Relaxed crystal structures

In3VO7 (Cmcm), relaxed in r2SCAN:
{"group": "Cmcm", "cell": {"a": 10.263, "b": 7.384, "c": 6.953}, "sites": [["In", "4c", 0, 0.4403, 0.25], ["In", "8d", 0.25, 0.25, 0], ["V", "4c", 0, 0.9779, 0.25], ["O", "4a", 0, 0, 0], ["O", "8e", 0.3652, 0, 0], ["O", "8g", 0.1268, 0.1952, 0.25], ["O", "8g", 0.1326, 0.8257, 0.25]]}

In24V7SbO56 (Fmm2), relaxed in r2SCAN:
{"group": "Fmm2", "cell": {"a": 13.976, "b": 20.539, "c": 14.767}, "sites": [["In", "4a", 0, 0, 0], ["In", "4a", 0, 0, 0.4977], ["In", "8b", 0.25, 0.25, 0.1952], ["In", "8c", 0, 0.2496, 0.7531], ["In", "8d", 0.2478, 0, 0.4438], ["In", "16e", 0.124, 0.1262, 0.3497], ["In", "16e", 0.1254, 0.1238, 0.0999], ["In", "16e", 0.1263, 0.1231, 0.8486], ["In", "16e", 0.1257, 0.1285, 0.5964], ["V", "4a", 0, 0, 0.2349], ["V", "8b", 0.25, 0.25, 0.4633], ["V", "8c", 0, 0.2472, 0.9833], ["V", "8d", 0.2479, 0, 0.212], ["Sb", "4a", 0, 0, 0.7284], ["O", "8c", 0, 0.0636, 0.1248], ["O", "8c", 0, 0.0638, 0.6275], ["O", "8c", 0, 0.0654, 0.3112], ["O", "8c", 0, 0.0685, 0.8196], ["O", "8c", 0, 0.1833, 0.0609], ["O", "8c", 0, 0.1833, 0.5608], ["O", "8c", 0, 0.1862, 0.3747], ["O", "8c", 0, 0.1884, 0.8786], ["O", "8d", 0.1239, 0, 0.2193], ["O", "8d", 0.1326, 0, 0.7405], ["O", "16e", 0.1224, 0.0677, 0.4754], ["O", "16e", 0.1249, 0.1823, 0.7245], ["O", "16e", 0.1249, 0.183, 0.2238], ["O", "16e", 0.1252, 0.2467, 0.4765], ["O", "16e", 0.1278, 0.0671, 0.9749], ["O", "16e", 0.2433, 0.0644, 0.3233], ["O", "16e", 0.2467, 0.0662, 0.6369], ["O", "16e", 0.2475, 0.1867, 0.0726], ["O", "16e", 0.2476, 0.1842, 0.8873]]}

In24V7PO56 (Fmm2), relaxed in r2SCAN:
{"group": "Fmm2", "cell": {"a": 13.823, "b": 20.452, "c": 14.735}, "sites": [["In", "4a", 0, 0, 0], ["In", "4a", 0, 0, 0.5002], ["In", "8b", 0.25, 0.25, 0.1921], ["In", "8c", 0, 0.2495, 0.2523], ["In", "8d", 0.2498, 0, 0.4448], ["In", "16e", 0.1218, 0.1215, 0.3442], ["In", "16e", 0.1252, 0.1247, 0.5975], ["In", "16e", 0.1254, 0.1251, 0.847], ["In", "16e", 0.1262, 0.1252, 0.0979], ["V", "4a", 0, 0, 0.7317], ["V", "8b", 0.25, 0.25, 0.4588], ["V", "8c", 0, 0.2491, 0.9839], ["V", "8d", 0.2451, 0, 0.214], ["P", "4a", 0, 0, 0.2226], ["O", "8c", 0, 0.059, 0.1324], ["O", "8c", 0, 0.0604, 0.3006], ["O", "8c", 0, 0.0636, 0.6239], ["O", "8c", 0, 0.0663, 0.8096], ["O", "8c", 0, 0.1805, 0.0592], ["O", "8c", 0, 0.1846, 0.3755], ["O", "8c", 0, 0.1854, 0.5609], ["O", "8c", 0, 0.1871, 0.874], ["O", "8d", 0.1183, 0, 0.2197], ["O", "8d", 0.1265, 0, 0.7212], ["O", "16e", 0.1237, 0.0674, 0.9736], ["O", "16e", 0.1245, 0.1824, 0.2218], ["O", "16e", 0.1248, 0.0672, 0.4721], ["O", "16e", 0.1254, 0.1828, 0.7226], ["O", "16e", 0.1248, 0.2473, 0.9727], ["O", "16e", 0.247, 0.1835, 0.3837], ["O", "16e", 0.2492, 0.0666, 0.1366], ["O", "16e", 0.2487, 0.1866, 0.5691], ["O", "16e", 0.25, 0.0627, 0.3209]]}

In24PaV7O56 (Fmm2), relaxed in r2SCAN:
{"group": "Fmm2", "cell": {"a": 13.989, "b": 20.659, "c": 14.856}, "sites": [["In", "4a", 0, 0, 0], ["In", "4a", 0, 0, 0.4946], ["In", "8b", 0.25, 0.25, 0.196], ["In", "8c", 0, 0.2497, 0.7522], ["In", "8d", 0.245, 0, 0.4427], ["In", "16e", 0.1223, 0.1272, 0.3503], ["In", "16e", 0.1239, 0.1316, 0.5935], ["In", "16e", 0.1274, 0.1222, 0.1017], ["In", "16e", 0.1301, 0.1239, 0.8513], ["Pa", "4a", 0, 0, 0.7305], ["V", "4a", 0, 0, 0.2342], ["V", "8b", 0.25, 0.25, 0.4653], ["V", "8c", 0, 0.2429, 0.9828], ["V", "8d", 0.2473, 0, 0.2134], ["O", "8c", 0, 0.0632, 0.1242], ["O", "8c", 0, 0.0648, 0.3093], ["O", "8c", 0, 0.0685, 0.6197], ["O", "8c", 0, 0.0732, 0.8325], ["O", "8c", 0, 0.1795, 0.0585], ["O", "8c", 0, 0.1858, 0.3749], ["O", "8c", 0, 0.1885, 0.5641], ["O", "8c", 0, 0.1914, 0.879], ["O", "8d", 0.124, 0, 0.2154], ["O", "8d", 0.1394, 0, 0.7628], ["O", "16e", 0.1217, 0.068, 0.4747], ["O", "16e", 0.1244, 0.183, 0.2231], ["O", "16e", 0.1253, 0.1822, 0.7265], ["O", "16e", 0.1254, 0.247, 0.4784], ["O", "16e", 0.1318, 0.0669, 0.9771], ["O", "16e", 0.2385, 0.0657, 0.3243], ["O", "16e", 0.2397, 0.0658, 0.6403], ["O", "16e", 0.2473, 0.1866, 0.0741], ["O", "16e", 0.2488, 0.1847, 0.8893]]}

In24TaV7O56 (Fmm2), relaxed in r2SCAN:
{"group": "Fmm2", "cell": {"a": 13.952, "b": 20.58, "c": 14.795}, "sites": [["In", "4a", 0, 0, 0], ["In", "4a", 0, 0, 0.4947], ["In", "8b", 0.25, 0.25, 0.1918], ["In", "8c", 0, 0.2499, 0.2499], ["In", "8d", 0.2481, 0, 0.44], ["In", "16e", 0.1242, 0.1262, 0.3468], ["In", "16e", 0.1247, 0.1285, 0.5929], ["In", "16e", 0.1258, 0.1238, 0.097], ["In", "16e", 0.1264, 0.1239, 0.8457], ["Ta", "4a", 0, 0, 0.7261], ["V", "4a", 0, 0, 0.2332], ["V", "8b", 0.25, 0.25, 0.4605], ["V", "8c", 0, 0.2466, 0.9802], ["V", "8d", 0.248, 0, 0.2089], ["O", "8c", 0, 0.0636, 0.123], ["O", "8c", 0, 0.0635, 0.6217], ["O", "8c", 0, 0.0653, 0.3088], ["O", "8c", 0, 0.0714, 0.8124], ["O", "8c", 0, 0.1827, 0.0576], ["O", "8c", 0, 0.1841, 0.5579], ["O", "8c", 0, 0.186, 0.3718], ["O", "8c", 0, 0.1894, 0.8758], ["O", "8d", 0.1242, 0, 0.2173], ["O", "8d", 0.1326, 0, 0.7406], ["O", "16e", 0.1233, 0.0676, 0.4717], ["O", "16e", 0.125, 0.1826, 0.2207], ["O", "16e", 0.1249, 0.1827, 0.7213], ["O", "16e", 0.1253, 0.2468, 0.474], ["O", "16e", 0.1269, 0.0671, 0.9718], ["O", "16e", 0.244, 0.0647, 0.3201], ["O", "16e", 0.2455, 0.066, 0.6342], ["O", "16e", 0.2477, 0.1844, 0.8846], ["O", "16e", 0.2477, 0.1865, 0.0696]]}

In24NbV7O56 (Fmm2), relaxed in r2SCAN:
{"group": "Fmm2", "cell": {"a": 13.948, "b": 20.583, "c": 14.796}, "sites": [["In", "4a", 0, 0, 0], ["In", "4a", 0, 0, 0.495], ["In", "8b", 0.25, 0.25, 0.1914], ["In", "8c", 0, 0.2498, 0.2497], ["In", "8d", 0.2482, 0, 0.4397], ["In", "16e", 0.1242, 0.1262, 0.3466], ["In", "16e", 0.1245, 0.1283, 0.5928], ["In", "16e", 0.1258, 0.1238, 0.0967], ["In", "16e", 0.1264, 0.1241, 0.8455], ["Nb", "4a", 0, 0, 0.7266], ["V", "4a", 0, 0, 0.2329], ["V", "8b", 0.25, 0.25, 0.4603], ["V", "8c", 0, 0.2467, 0.9801], ["V", "8d", 0.248, 0, 0.2087], ["O", "8c", 0, 0.0636, 0.1228], ["O", "8c", 0, 0.0636, 0.6211], ["O", "8c", 0, 0.0653, 0.3084], ["O", "8c", 0, 0.0717, 0.8119], ["O", "8c", 0, 0.1826, 0.0574], ["O", "8c", 0, 0.1842, 0.5576], ["O", "8c", 0, 0.186, 0.3717], ["O", "8c", 0, 0.1894, 0.8756], ["O", "8d", 0.1243, 0, 0.2174], ["O", "8d", 0.1323, 0, 0.7403], ["O", "16e", 0.1235, 0.0676, 0.4713], ["O", "16e", 0.125, 0.1826, 0.2205], ["O", "16e", 0.1249, 0.1828, 0.7211], ["O", "16e", 0.1253, 0.247, 0.4737], ["O", "16e", 0.1268, 0.0671, 0.9715], ["O", "16e", 0.2443, 0.0647, 0.3198], ["O", "16e", 0.2455, 0.0659, 0.634], ["O", "16e", 0.2479, 0.1844, 0.8843], ["O", "16e", 0.2479, 0.1864, 0.0693]]}

In24V7AsO56 (Fmm2), relaxed in r2SCAN:
{"group": "Fmm2", "cell": {"a": 13.903, "b": 20.479, "c": 14.738}, "sites": [["In", "4a", 0, 0, 0], ["In", "4a", 0, 0, 0.499], ["In", "8b", 0.25, 0.25, 0.1936], ["In", "8c", 0, 0.2495, 0.7529], ["In", "8d", 0.2498, 0, 0.4448], ["In", "16e", 0.1234, 0.1226, 0.8464], ["In", "16e", 0.1248, 0.1246, 0.0984], ["In", "16e", 0.1251, 0.1254, 0.3481], ["In", "16e", 0.1267, 0.126, 0.5978], ["V", "4a", 0, 0, 0.2331], ["V", "8b", 0.25, 0.25, 0.4608], ["V", "8c", 0, 0.2497, 0.484], ["V", "8d", 0.2488, 0, 0.7136], ["As", "4a", 0, 0, 0.7247], ["O", "8c", 0, 0.0613, 0.6299], ["O", "8c", 0, 0.0636, 0.1245], ["O", "8c", 0, 0.0638, 0.8087], ["O", "8c", 0, 0.066, 0.3106], ["O", "8c", 0, 0.1813, 0.56], ["O", "8c", 0, 0.1849, 0.061], ["O", "8c", 0, 0.1861, 0.8765], ["O", "8c", 0, 0.1866, 0.3747], ["O", "8d", 0.1252, 0, 0.2212], ["O", "8d", 0.1247, 0, 0.7237], ["O", "16e", 0.1235, 0.0675, 0.4744], ["O", "16e", 0.1249, 0.1824, 0.7228], ["O", "16e", 0.1251, 0.183, 0.2234], ["O", "16e", 0.1249, 0.2473, 0.4738], ["O", "16e", 0.1256, 0.0673, 0.9732], ["O", "16e", 0.248, 0.0632, 0.3219], ["O", "16e", 0.2475, 0.1837, 0.8852], ["O", "16e", 0.2482, 0.1867, 0.0705], ["O", "16e", 0.2499, 0.0667, 0.6368]]}
